Relaxed point defects in PbHf2GeO8 (I-42m)

Each is one defect in a periodic cell, named by the atoms that it adds and removes. Nearby atoms may have rearranged, and its site needn't be the most stable one. Unless it was free, the lattice is the bulk crystal's, which may come from another functional.

O in place of one Ge atom (Ge4Hf10O41Pb5, charge +2), loosely relaxed in r2SCAN:
60
Lattice="-7.5411 -2.5137 5.3517 -7.5411 -2.5137 -5.3517 2.5137 -7.5411 5.3517" pbc="T T T"
O -8.517 -3.534 -3.437
Hf -7.482 -5.102 -2.696
Hf -5.078 -2.497 -2.665
O -6.005 -4.06 -1.772
O -9.047 -5.964 -1.715
O -10.897 -3.988 -1.681
O -6.51 -6.519 -1.029
O -3.558 -3.638 -0.952
O -8.374 -3.48 -0.778
Pb -4.987 -5.121 -0.063
Ge -7.558 -7.551 0.007
O -7.553 -2.745 -0.018
Pb -10.103 -5.093 0.111
Ge -2.532 -2.55 0.052
O -6.747 -3.481 0.729
O -6.519 -8.618 1.012
O -13.657 -6.514 0.951
O -8.6 -6.485 1.023
O -3.585 -6.519 0.956
O -1.462 -3.608 1.046
O -3.535 -1.439 1.048
O -4.036 -9.059 1.691
O -9.072 -9.05 1.737
O -6.041 -5.976 1.702
O -4.099 -3.984 1.74
O -11.107 -6.068 1.809
O -1.12 -6.077 1.766
O -9.073 -4.051 1.801
Hf -7.537 -9.984 2.641
Hf -4.998 -7.531 2.636
Hf -10.109 -7.586 2.684
Hf -7.584 -5.108 2.705
Hf -2.541 -4.949 2.674
Hf -4.934 -2.43 2.754
O -6.524 -3.525 3.392
O -11.569 -8.658 3.559
O -6.471 -8.559 3.613
O -8.576 -6.611 3.611
O -3.58 -6.428 3.558
O -1.433 -8.62 3.652
O -3.801 -8.827 4.15
O -11.018 -11.207 4.338
O -8.992 -9.029 4.342
O -6.154 -6.057 4.31
O -1.093 -6.064 4.35
O -8.929 -4.071 4.423
O -4.006 -3.914 4.359
Pb -7.554 -7.572 5.323
Ge -5.043 -5.057 5.303
Ge -10.031 -10.093 5.35
Pb -2.525 -7.528 5.358
Pb -7.533 -2.568 5.356
O -3.963 -6.085 6.3
O -9 -11.132 6.392
O -6.308 -8.911 6.535
O -3.532 -8.604 7.07
O -6.488 -6.547 7.057
Hf -7.548 -10.04 8.012
Hf -5.05 -7.648 7.988
O -6.025 -9.111 9.014

O in place of one Ge atom (Ge4Hf10O41Pb5, charge -2), loosely relaxed in r2SCAN:
60
Lattice="-7.5411 -2.5137 5.3517 -7.5411 -2.5137 -5.3517 2.5137 -7.5411 5.3517" pbc="T T T"
O -8.52 -3.486 -3.484
Hf -7.517 -4.997 -2.635
Hf -5.053 -2.393 -2.645
O -5.943 -4.008 -1.849
O -10.939 -3.922 -1.732
O -6.521 -6.527 -1.017
O -3.516 -3.653 -0.955
O -8.352 -3.873 -0.804
Pb -5.048 -5.078 -0.055
Ge -7.573 -7.557 0.002
O -7.509 -3.091 0.024
Ge -2.503 -2.509 -0.017
Pb -10.048 -5.014 0.099
O -6.729 -3.944 0.826
O -3.659 -6.492 0.946
O -13.612 -6.415 0.938
O -6.542 -8.663 0.967
O -8.623 -6.513 1.006
O -1.481 -3.585 1.018
O -3.516 -1.419 0.994
O -9.097 -9.041 1.728
O -4.03 -9.016 1.666
O -1.225 -6.055 1.75
O -6.049 -6.087 1.799
O -11.073 -6.012 1.813
O -4.109 -3.928 1.751
O -9.102 -4.034 1.882
Hf -7.548 -9.954 2.605
Hf -2.577 -4.909 2.645
Hf -4.968 -7.563 2.725
Hf -10.113 -7.548 2.687
Hf -7.544 -5.049 2.702
Hf -4.948 -2.391 2.757
O -11.599 -8.623 3.535
O -6.496 -3.486 3.455
O -6.5 -8.58 3.592
O -1.254 -8.629 3.64
O -8.545 -6.601 3.57
O -3.634 -6.3 3.584
O -1.523 -3.496 3.587
O -3.742 -8.765 4.091
O -9.036 -8.968 4.346
O -1.081 -6.086 4.334
O -11.023 -11.165 4.353
O -6.149 -6.028 4.372
O -3.998 -3.825 4.393
O -8.783 -4.102 4.46
Pb -2.538 -7.56 5.291
Ge -5.026 -4.999 5.315
Pb -7.503 -2.54 5.334
Ge -10.061 -10.026 5.358
Pb -7.54 -7.543 5.365
O -3.951 -6.049 6.291
O -9.016 -11.076 6.373
O -6.317 -8.792 6.535
O -3.532 -8.594 7.083
O -6.483 -6.376 7.1
Hf -7.526 -9.936 7.944
Hf -5.111 -7.619 7.917
O -6.015 -9.077 9.002

O in place of one Ge atom (Ge4Hf10O41Pb5, charge -4), loosely relaxed in r2SCAN:
60
Lattice="-7.5411 -2.5137 5.3517 -7.5411 -2.5137 -5.3517 2.5137 -7.5411 5.3517" pbc="T T T"
O -8.533 -3.543 -3.551
Hf -7.504 -5.042 -2.675
Hf -5.062 -2.421 -2.645
O -11.148 -3.991 -1.884
O -5.983 -4.034 -1.797
O -8.685 -3.627 -1.12
O -6.497 -6.518 -0.945
O -3.523 -3.622 -0.943
O -7.813 -2.873 -0.43
Ge -7.569 -7.565 0.044
Pb -10.105 -5.013 0.032
Pb -5.077 -5.013 0.019
Ge -2.459 -2.558 0.019
Pb -0.026 -0.03 0.025
O -3.465 -1.367 0.904
O -6.594 -8.755 0.961
O -8.639 -6.551 1.035
O -3.68 -6.479 0.956
O -13.609 -6.416 0.986
O -1.3 -3.559 0.97
O -6.24 -3.835 1.31
O -4.09 -9.052 1.731
O -1.172 -6.1 1.732
O -3.785 -3.873 1.72
O -9.114 -9.059 1.76
O -6.127 -6.264 1.808
O -11.104 -6.036 1.837
O -8.979 -3.974 1.83
Hf -7.601 -10.071 2.61
Hf -5.085 -2.607 2.649
Hf -10.081 -7.532 2.691
Hf -7.49 -5.022 2.68
Hf -2.497 -5.001 2.698
Hf -5.002 -7.594 2.769
O -1.328 -8.593 3.536
O -11.575 -8.571 3.57
O -6.577 -8.581 3.557
O -8.539 -6.574 3.587
O -3.578 -6.417 3.569
O -1.417 -3.584 3.562
O -6.544 -3.526 3.686
O -3.763 -8.843 4.194
O -4.031 -3.968 4.335
O -11.182 -11.108 4.362
O -9.026 -9.013 4.361
O -6.087 -6.091 4.4
O -1.08 -6.083 4.355
O -8.883 -4.054 4.402
Ge -10.129 -10.032 5.332
Pb -2.516 -7.583 5.314
Pb -7.497 -7.598 5.356
Ge -5.037 -5.023 5.387
O -9.141 -11.116 6.348
O -3.912 -6.055 6.313
O -6.272 -8.762 6.613
O -3.524 -8.592 7.124
O -6.379 -6.365 7.132
Hf -7.479 -9.979 7.967
Hf -5.049 -7.617 8.006
O -6.042 -9.067 9.03

O in place of one Ge atom (Ge4Hf10O41Pb5, charge -6), loosely relaxed in r2SCAN:
60
Lattice="-7.5411 -2.5137 5.3517 -7.5411 -2.5137 -5.3517 2.5137 -7.5411 5.3517" pbc="T T T"
Pb -7.586 -2.573 -5.278
O -8.553 -3.589 -3.549
Hf -7.475 -5.08 -2.704
Hf -5.052 -2.425 -2.66
O -11.15 -3.97 -1.889
O -6.091 -3.937 -1.883
O -6.555 -6.653 -1.102
O -8.669 -3.653 -1.104
O -3.474 -3.517 -1.072
O -7.857 -2.886 -0.353
Ge -7.574 -7.578 0.021
Pb -10.107 -5.017 0.004
Pb -5.139 -4.961 0.038
Ge -2.486 -2.569 0.04
O -6.606 -8.775 0.938
O -1.294 -3.592 0.94
O -3.418 -1.274 0.858
O -8.682 -6.572 0.973
O -13.604 -6.441 1.003
O -3.597 -6.581 1.087
O -6.359 -3.731 1.557
O -4.112 -9.081 1.742
O -1.131 -6.069 1.739
O -3.74 -3.716 1.724
O -9.084 -9.039 1.769
O -11.133 -6.045 1.767
O -6.233 -6.314 1.852
O -9.042 -4.02 1.857
Hf -7.598 -10.075 2.612
Hf -2.518 -4.983 2.643
Hf -4.967 -7.552 2.747
Hf -10.087 -7.507 2.66
Hf -7.488 -4.97 2.739
Hf -5.16 -2.605 2.732
O -11.465 -8.662 3.476
O -6.534 -8.605 3.54
O -1.369 -8.541 3.516
O -1.445 -3.578 3.525
O -8.512 -6.621 3.576
O -3.601 -6.341 3.588
O -6.512 -3.586 3.886
O -3.771 -8.791 4.189
O -1.078 -6.11 4.34
O -4.043 -3.934 4.312
O -11.171 -11.135 4.388
O -8.979 -9.05 4.394
O -6.057 -6.119 4.4
O -8.887 -4.08 4.421
Ge -10.122 -10.043 5.347
Pb -7.466 -7.627 5.326
Pb -2.514 -7.554 5.32
Ge -5.032 -5.007 5.369
O -9.121 -11.138 6.34
O -3.843 -5.997 6.254
O -6.26 -8.774 6.634
O -3.509 -8.56 7.142
O -6.313 -6.359 7.065
Hf -7.485 -9.98 7.974
Hf -5.059 -7.622 8.038
O -5.994 -9.15 9.021

O in place of one Ge atom (Ge4Hf10O41Pb5, charge +1, atomic moments summing to 0.8 μB), loosely relaxed in r2SCAN:
60
Lattice="-7.5411 -2.5137 5.3517 -7.5411 -2.5137 -5.3517 2.5137 -7.5411 5.3517" pbc="T T T"
O -8.509 -3.532 -3.461
Hf -7.491 -5.103 -2.696
Hf -5.056 -2.506 -2.684
O -5.99 -4.066 -1.81
O -9.049 -5.996 -1.741
O -10.925 -3.985 -1.697
O -6.5 -6.502 -1.018
O -3.566 -3.616 -0.961
O -8.407 -3.592 -0.787
Pb -5.002 -5.09 -0.061
Ge -7.55 -7.547 0.002
O -7.563 -2.847 -0.016
Ge -2.532 -2.533 0.038
Pb -10.076 -5.075 0.084
O -6.751 -3.602 0.751
O -13.649 -6.519 0.944
O -6.499 -8.614 0.999
O -8.601 -6.49 1.014
O -3.603 -6.503 0.959
O -1.47 -3.601 1.028
O -3.536 -1.427 1.037
O -4.022 -9.046 1.702
O -6.046 -5.983 1.72
O -4.097 -3.983 1.743
O -9.049 -9.038 1.762
O -11.093 -6.067 1.786
O -1.072 -6.05 1.782
O -9.106 -4.057 1.837
Hf -5.026 -7.53 2.636
Hf -7.52 -9.996 2.657
Hf -10.09 -7.568 2.682
Hf -7.579 -5.069 2.703
Hf -2.541 -4.97 2.668
Hf -4.945 -2.435 2.753
O -6.528 -3.507 3.438
O -11.558 -8.629 3.56
O -6.489 -8.553 3.605
O -1.487 -8.589 3.632
O -8.583 -6.57 3.601
O -3.573 -6.463 3.561
O -3.819 -8.849 4.166
O -11.036 -11.177 4.345
O -6.147 -6.062 4.32
O -8.998 -9.006 4.358
O -1.088 -6.08 4.368
O -8.944 -4.027 4.424
O -3.988 -3.925 4.357
Pb -7.569 -7.554 5.314
Ge -5.032 -5.057 5.3
Pb -7.528 -2.555 5.348
Ge -10.039 -10.073 5.364
Pb -2.505 -7.524 5.379
O -3.957 -6.089 6.302
O -9.001 -11.129 6.377
O -6.276 -8.938 6.509
O -3.523 -8.6 7.083
O -6.495 -6.579 7.07
Hf -7.567 -10.047 8.043
Hf -5.021 -7.629 8.005
O -6.041 -9.073 8.997

O in place of one Ge atom (Ge4Hf10O41Pb5, charge -1, atomic moments summing to 0.9 μB), loosely relaxed in r2SCAN:
60
Lattice="-7.5411 -2.5137 5.3517 -7.5411 -2.5137 -5.3517 2.5137 -7.5411 5.3517" pbc="T T T"
O -8.515 -3.494 -3.471
Hf -7.501 -5.026 -2.659
Hf -5.053 -2.412 -2.636
O -5.949 -4.036 -1.828
O -9.061 -5.979 -1.746
O -10.929 -3.942 -1.715
O -6.525 -6.493 -1.008
O -3.535 -3.64 -0.95
O -8.376 -3.737 -0.799
Pb -5.026 -5.085 -0.054
Ge -7.569 -7.55 0.002
O -7.529 -2.962 0.009
Ge -2.503 -2.515 0
Pb -10.073 -5.039 0.099
O -6.741 -3.792 0.808
O -13.632 -6.457 0.947
O -6.522 -8.638 0.972
O -8.614 -6.491 1.007
O -3.639 -6.498 0.95
O -1.476 -3.59 1.024
O -3.518 -1.423 1.005
O -9.086 -9.036 1.72
O -4.024 -9.028 1.677
O -4.114 -3.95 1.745
O -11.086 -6.029 1.812
O -6.042 -6.033 1.766
O -1.177 -6.045 1.755
O -9.11 -4.05 1.866
Hf -7.547 -9.964 2.607
Hf -10.106 -7.557 2.684
Hf -4.975 -7.553 2.702
Hf -7.564 -5.058 2.712
Hf -2.558 -4.912 2.652
Hf -4.943 -2.407 2.759
O -6.507 -3.493 3.449
O -11.587 -8.629 3.539
O -6.51 -8.561 3.576
O -1.293 -8.616 3.632
O -8.558 -6.594 3.582
O -3.606 -6.337 3.565
O -3.771 -8.797 4.12
O -11.029 -11.172 4.35
O -9.025 -8.981 4.342
O -1.085 -6.071 4.337
O -6.139 -6.044 4.353
O -8.82 -4.081 4.447
O -4 -3.856 4.382
Pb -2.538 -7.566 5.294
Ge -5.03 -5.016 5.314
Pb -7.513 -2.545 5.341
Ge -10.056 -10.039 5.354
Pb -7.536 -7.558 5.352
O -3.959 -6.07 6.291
O -9.009 -11.086 6.371
O -6.285 -8.859 6.506
O -3.518 -8.596 7.091
O -6.495 -6.449 7.095
Hf -5.074 -7.624 7.934
Hf -7.53 -9.956 7.97
O -6.021 -9.063 8.999

O in place of one Ge atom (Ge4Hf10O41Pb5, charge -3, atomic moments summing to 0.9 μB), loosely relaxed in r2SCAN:
60
Lattice="-7.5411 -2.5137 5.3517 -7.5411 -2.5137 -5.3517 2.5137 -7.5411 5.3517" pbc="T T T"
O -8.527 -3.543 -3.511
Hf -7.473 -5.05 -2.683
Hf -5.078 -2.415 -2.615
O -8.985 -6.009 -1.756
O -11.098 -4.009 -1.841
O -6.041 -3.988 -1.745
O -6.502 -6.514 -0.962
O -8.768 -3.58 -0.96
O -3.522 -3.629 -0.943
O -7.922 -2.871 -0.243
Ge -7.563 -7.557 0.038
Pb -5.06 -5.043 0.028
Ge -2.462 -2.554 0.019
Pb -0.023 -0.04 0.018
Pb -10.136 -5.053 0.061
O -6.606 -8.777 0.933
O -3.479 -1.387 0.924
O -13.633 -6.46 0.999
O -8.667 -6.534 1.002
O -3.652 -6.497 0.953
O -1.322 -3.57 0.982
O -6.246 -3.836 1.261
O -9.11 -9.056 1.749
O -4.065 -9.05 1.711
O -1.145 -6.082 1.734
O -3.802 -3.901 1.749
O -6.133 -6.287 1.783
O -11.108 -6.022 1.835
O -9.024 -4.038 1.822
Hf -7.594 -10.058 2.605
Hf -5.066 -2.591 2.639
Hf -10.087 -7.536 2.688
Hf -7.476 -5.032 2.664
Hf -2.458 -4.977 2.71
Hf -4.97 -7.587 2.764
O -6.545 -8.592 3.544
O -1.313 -8.588 3.541
O -11.592 -8.568 3.561
O -8.53 -6.584 3.568
O -3.579 -6.366 3.567
O -6.526 -3.531 3.66
O -3.74 -8.8 4.171
O -11.164 -11.122 4.344
O -9.032 -9.008 4.338
O -1.085 -6.054 4.341
O -6.086 -6.08 4.378
O -8.869 -4.062 4.409
O -4.014 -3.924 4.387
Ge -10.113 -10.046 5.313
Pb -7.504 -7.589 5.33
Pb -2.502 -7.557 5.303
Ge -5.036 -5.029 5.379
O -9.083 -11.113 6.323
O -3.923 -6.061 6.316
O -6.257 -8.804 6.512
O -3.511 -8.591 7.103
O -6.408 -6.413 7.123
Hf -7.482 -9.993 7.94
Hf -5.035 -7.624 7.984
O -6.034 -9.078 8.981

O in place of one Ge atom (Ge4Hf10O41Pb5, charge -5, atomic moments summing to 0.9 μB), loosely relaxed in r2SCAN:
60
Lattice="-7.5411 -2.5137 5.3517 -7.5411 -2.5137 -5.3517 2.5137 -7.5411 5.3517" pbc="T T T"
O -8.561 -3.568 -3.515
Hf -7.472 -5.067 -2.698
Hf -5.072 -2.422 -2.628
O -11.083 -3.981 -1.844
O -6.116 -3.917 -1.831
O -6.56 -6.628 -1.107
O -3.469 -3.527 -1.064
O -8.634 -3.69 -0.942
O -7.851 -2.973 -0.178
Ge -7.582 -7.56 0
Pb -10.129 -5.048 0.033
Ge -2.482 -2.551 0.026
Pb -5.106 -4.989 0.056
Pb -0.042 -0.06 0.06
O -6.619 -8.769 0.909
O -3.443 -1.294 0.871
O -13.633 -6.47 1.023
O -8.691 -6.542 0.956
O -1.318 -3.579 0.954
O -3.57 -6.6 1.079
O -6.367 -3.722 1.518
O -4.089 -9.077 1.714
O -9.087 -9.018 1.74
O -1.11 -6.045 1.737
O -6.225 -6.317 1.848
O -11.144 -6.04 1.769
O -9.074 -4.071 1.842
O -3.771 -3.757 1.769
Hf -7.611 -10.046 2.595
Hf -4.956 -7.561 2.745
Hf -10.097 -7.508 2.669
Hf -7.476 -4.971 2.723
Hf -2.495 -4.97 2.661
Hf -5.145 -2.586 2.714
O -11.481 -8.67 3.473
O -6.499 -8.649 3.547
O -1.349 -8.538 3.51
O -8.507 -6.623 3.567
O -3.624 -6.305 3.585
O -1.478 -3.507 3.567
O -6.488 -3.585 3.861
O -3.762 -8.776 4.16
O -1.102 -6.081 4.326
O -11.141 -11.154 4.365
O -8.995 -9.032 4.359
O -6.078 -6.105 4.392
O -8.872 -4.077 4.417
O -4.03 -3.896 4.379
Ge -10.107 -10.052 5.324
Pb -7.483 -7.606 5.305
Pb -2.521 -7.544 5.305
Ge -5.05 -5.011 5.372
O -9.061 -11.128 6.31
O -3.884 -6.022 6.266
O -6.247 -8.816 6.516
O -3.495 -8.557 7.118
O -6.359 -6.39 7.07
Hf -7.483 -9.99 7.93
Hf -5.052 -7.619 7.988
O -5.994 -9.141 8.968

Hf in place of one O atom (Ge5Hf11O39Pb5, charge +2), loosely relaxed in r2SCAN:
60
Lattice="-7.5411 -2.5137 5.3517 -7.5411 -2.5137 -5.3517 2.5137 -7.5411 5.3517" pbc="T T T"
O -8.513 -3.444 -3.579
Hf -4.856 -2.519 -2.818
Hf -7.617 -5.042 -2.681
O -11.14 -4.01 -1.738
O -6.103 -3.814 -1.7
O -8.608 -3.688 -1.053
O -3.558 -3.515 -1
O -6.465 -6.369 -0.949
Ge -7.13 -2.782 -0.472
Ge -7.556 -7.474 -0.051
Pb -10.018 -5.065 -0.054
Pb -4.927 -4.97 0.045
Ge -2.469 -2.48 -0.033
O -6.453 -8.547 0.883
O -8.641 -6.502 0.979
O -3.63 -6.543 0.961
O -6.373 -3.61 0.958
O -1.389 -3.444 1.008
O -13.646 -6.43 1.067
O -3.443 -1.535 1.119
O -11.045 -6.162 1.662
O -6.137 -5.972 1.721
O -9.008 -3.987 1.7
O -3.93 -9.086 1.76
O -8.896 -9.029 1.843
O -1.24 -6.11 1.757
O -3.991 -4.041 1.831
Hf -5.118 -7.56 2.247
Hf -5.093 -2.46 2.6
Hf -9.979 -7.57 2.653
Hf -7.577 -4.968 2.669
Hf -7.468 -10.086 2.8
Hf -2.677 -5.172 2.846
O -1.353 -8.608 3.447
O -1.554 -3.59 3.538
O -6.254 -8.522 3.626
O -3.852 -6.749 3.607
O -8.539 -6.531 3.584
O -6.441 -3.569 3.621
O -11.503 -8.454 3.667
O -1.041 -6.02 4.291
O -8.922 -3.971 4.337
O -11.173 -11.068 4.374
O -8.958 -9.03 4.373
O -3.885 -4.102 4.402
O -6.123 -6.135 4.619
Hf -4.877 -7.795 5.29
Pb -7.531 -2.546 5.331
Ge -10.03 -10.095 5.36
Pb -2.154 -7.61 5.362
Pb -7.828 -7.504 5.449
Ge -5.052 -4.922 5.446
O -6.315 -8.86 6.236
O -8.982 -11.218 6.275
O -4.127 -6.151 6.401
O -3.834 -8.593 7.129
O -6.553 -6.539 7.252
Hf -7.485 -9.992 7.902
Hf -5.07 -7.443 8.281
O -6.069 -9.046 8.966

Hf in place of one O atom (Ge5Hf11O39Pb5, charge +4), loosely relaxed in r2SCAN:
60
Lattice="-7.5411 -2.5137 5.3517 -7.5411 -2.5137 -5.3517 2.5137 -7.5411 5.3517" pbc="T T T"
O -8.559 -3.474 -3.58
Hf -4.875 -2.517 -2.819
Hf -7.564 -5.07 -2.731
O -11.089 -4.031 -1.783
O -6.107 -3.79 -1.694
O -8.578 -3.704 -1.07
O -3.52 -3.54 -1.055
O -6.448 -6.386 -0.998
Ge -7.135 -2.767 -0.446
Pb -9.985 -5.045 -0.058
Ge -2.504 -2.462 -0.065
Ge -7.518 -7.451 -0.025
Pb -4.909 -4.96 0.04
O -6.431 -8.529 0.928
O -3.614 -6.551 1.005
O -8.628 -6.502 0.994
O -6.351 -3.6 0.968
O -1.36 -3.365 0.98
O -3.626 -1.554 1.007
O -13.658 -6.471 1.071
O -11.071 -6.148 1.624
O -3.95 -9.102 1.726
O -6.092 -5.982 1.706
O -9.017 -4.032 1.735
O -3.945 -4.034 1.814
O -8.941 -9.078 1.851
O -1.229 -6.072 1.851
Hf -5.075 -7.555 2.303
Hf -9.994 -7.523 2.633
Hf -5.057 -2.485 2.59
Hf -7.537 -4.991 2.68
Hf -7.438 -10.06 2.844
Hf -2.671 -5.156 2.897
O -1.488 -3.622 3.516
O -1.512 -8.545 3.568
O -8.52 -6.551 3.585
O -6.474 -3.525 3.603
O -6.261 -8.505 3.663
O -11.5 -8.433 3.659
O -3.715 -6.927 3.772
O -11.149 -11.075 4.347
O -3.906 -4.028 4.348
O -9.002 -3.914 4.308
O -8.984 -9.075 4.376
O -1.086 -6.015 4.382
O -6.084 -6.071 4.53
Pb -7.556 -2.562 5.335
Ge -10.045 -10.125 5.391
Hf -5.142 -7.768 5.383
Pb -2.18 -7.508 5.423
Ge -5.014 -4.89 5.418
Pb -7.969 -7.545 5.471
O -6.452 -9.017 6.198
O -8.961 -11.191 6.328
O -3.972 -6.132 6.268
O -3.766 -8.491 6.979
O -6.386 -6.606 7.12
Hf -7.498 -10.041 7.936
Hf -5.011 -7.468 8.352
O -6.087 -9.033 8.967

Hf in place of one O atom (Ge5Hf11O39Pb5, charge +6), loosely relaxed in r2SCAN:
60
Lattice="-7.5411 -2.5137 5.3517 -7.5411 -2.5137 -5.3517 2.5137 -7.5411 5.3517" pbc="T T T"
O -8.569 -3.501 -3.556
Hf -4.969 -2.566 -2.777
Hf -7.507 -5.037 -2.717
O -11.039 -4.013 -1.835
O -6.053 -3.939 -1.785
O -3.492 -3.579 -1.121
O -6.443 -6.467 -1.046
O -8.602 -3.709 -1.001
Pb -10.087 -5.116 -0.143
Pb -4.975 -4.899 -0.073
Ge -7.548 -7.455 -0.023
Ge -2.555 -2.524 -0.026
Pb -0.056 -0.064 -0.017
Ge -7.896 -3.052 0.47
O -6.22 -3.295 0.845
O -6.472 -8.521 0.981
O -13.723 -6.45 1.044
O -8.685 -6.494 0.969
O -3.527 -6.5 0.981
O -3.661 -1.566 0.991
O -1.504 -3.512 1.06
O -3.903 -9.051 1.627
O -11.147 -6.112 1.56
O -6.094 -5.908 1.649
O -4.014 -4.053 1.743
O -8.802 -3.967 1.742
O -8.946 -9.072 1.885
O -1.101 -6.079 1.894
Hf -5.016 -7.515 2.207
Hf -10.053 -7.512 2.581
Hf -5.027 -2.466 2.561
Hf -2.629 -5.078 2.78
Hf -7.395 -9.991 2.863
Hf -7.451 -5.112 2.876
O -1.449 -3.629 3.542
O -1.578 -8.586 3.618
O -11.482 -8.495 3.616
O -8.493 -6.673 3.598
O -6.51 -3.471 3.558
O -6.058 -8.494 3.71
O -3.747 -6.938 3.767
O -3.967 -3.954 4.202
O -11.095 -11.081 4.289
O -9.021 -4.022 4.33
O -8.865 -9.146 4.421
O -1.056 -6.075 4.363
O -6.11 -5.915 4.488
Hf -5.124 -7.521 5.325
Ge -10.014 -10.162 5.393
Ge -4.992 -4.743 5.397
Pb -7.999 -7.576 5.493
Pb -2.147 -7.478 5.465
O -6.204 -9.077 6.241
O -3.914 -5.971 6.176
O -8.854 -11.157 6.359
O -3.763 -8.361 6.842
O -6.362 -6.684 6.977
Hf -7.592 -10.108 8.069
Hf -5.012 -7.54 8.365
O -6.087 -9.105 9

Hf in place of one O atom (Ge5Hf11O39Pb5, charge +3, atomic moments summing to 0.9 μB), loosely relaxed in r2SCAN:
60
Lattice="-7.5411 -2.5137 5.3517 -7.5411 -2.5137 -5.3517 2.5137 -7.5411 5.3517" pbc="T T T"
O -8.541 -3.466 -3.576
Hf -4.874 -2.519 -2.821
Hf -7.579 -5.065 -2.715
O -11.115 -4.014 -1.761
O -6.103 -3.803 -1.692
O -8.586 -3.708 -1.064
O -6.465 -6.375 -0.974
O -3.527 -3.531 -1.035
Ge -7.138 -2.784 -0.453
Pb -10.002 -5.053 -0.06
Ge -7.536 -7.468 -0.031
Pb -4.92 -4.955 0.044
Ge -2.482 -2.476 -0.046
O -6.444 -8.54 0.918
O -8.639 -6.503 0.983
O -3.618 -6.538 0.981
O -6.363 -3.604 0.97
O -1.351 -3.41 0.981
O -13.659 -6.462 1.07
O -3.54 -1.557 1.065
O -11.066 -6.154 1.638
O -3.948 -9.092 1.748
O -6.116 -5.975 1.708
O -9.014 -4.018 1.719
O -1.226 -6.079 1.799
O -3.969 -4.045 1.818
O -8.914 -9.052 1.854
Hf -5.09 -7.545 2.271
Hf -9.989 -7.544 2.634
Hf -5.07 -2.48 2.6
Hf -7.557 -4.98 2.676
Hf -7.451 -10.067 2.828
Hf -2.67 -5.165 2.872
O -1.439 -8.574 3.49
O -1.514 -3.603 3.521
O -6.25 -8.508 3.638
O -8.529 -6.543 3.583
O -6.461 -3.55 3.616
O -11.499 -8.439 3.669
O -3.786 -6.808 3.658
O -1.064 -6.018 4.337
O -8.976 -3.938 4.317
O -11.161 -11.074 4.369
O -8.968 -9.042 4.38
O -3.91 -4.045 4.361
O -6.11 -6.102 4.563
Pb -7.55 -2.561 5.34
Ge -10.036 -10.103 5.376
Hf -5.025 -7.766 5.361
Pb -2.146 -7.552 5.393
Ge -5.033 -4.907 5.422
Pb -7.887 -7.528 5.451
O -6.388 -8.974 6.206
O -8.971 -11.198 6.299
O -4.04 -6.125 6.331
O -3.827 -8.546 7.089
O -6.448 -6.594 7.183
Hf -7.491 -10.023 7.913
Hf -5.041 -7.462 8.349
O -6.087 -9.044 8.981

Hf in place of one O atom (Ge5Hf11O39Pb5, charge +5, atomic moments summing to 0.9 μB), loosely relaxed in r2SCAN:
60
Lattice="-7.5411 -2.5137 5.3517 -7.5411 -2.5137 -5.3517 2.5137 -7.5411 5.3517" pbc="T T T"
O -8.558 -3.51 -3.552
Hf -4.97 -2.577 -2.774
Hf -7.491 -5.063 -2.723
O -11.016 -4.023 -1.86
O -6.063 -3.944 -1.789
O -3.525 -3.568 -1.115
O -6.43 -6.475 -1.014
O -8.604 -3.697 -0.982
Pb -10.07 -5.111 -0.147
Pb -4.978 -4.911 -0.072
Ge -7.546 -7.476 -0.019
Ge -2.564 -2.528 -0.022
Pb -0.056 -0.064 -0.012
Ge -7.882 -3.049 0.488
O -6.2 -3.293 0.829
O -8.693 -6.503 0.945
O -6.468 -8.527 1
O -3.541 -6.506 0.963
O -13.712 -6.437 1.03
O -3.674 -1.555 0.98
O -1.546 -3.509 1.085
O -3.887 -9.046 1.634
O -11.157 -6.126 1.55
O -6.102 -5.921 1.655
O -4.028 -4.064 1.749
O -8.804 -3.979 1.743
O -8.927 -9.066 1.849
O -1.148 -6.126 1.901
Hf -4.998 -7.513 2.215
Hf -10.053 -7.53 2.563
Hf -5.027 -2.46 2.557
Hf -2.623 -5.079 2.776
Hf -7.389 -9.988 2.851
Hf -7.451 -5.111 2.874
O -8.566 -6.611 3.543
O -6.528 -3.444 3.537
O -1.59 -8.589 3.608
O -11.481 -8.495 3.617
O -1.423 -3.649 3.555
O -5.989 -8.543 3.704
O -3.748 -6.899 3.754
O -3.959 -3.924 4.2
O -11.085 -11.105 4.302
O -9.03 -4.016 4.342
O -8.918 -9.166 4.364
O -1.051 -6.097 4.37
O -6.081 -5.862 4.462
Hf -5.213 -7.502 5.347
Ge -10.009 -10.164 5.389
Pb -2.195 -7.484 5.449
Ge -4.962 -4.729 5.399
Pb -8.011 -7.581 5.464
O -3.897 -5.98 6.153
O -8.845 -11.167 6.346
O -6.159 -9.091 6.324
O -3.753 -8.359 6.865
O -6.274 -6.601 7.06
Hf -7.597 -10.101 8.076
Hf -5.004 -7.55 8.378
O -6.106 -9.093 9.031
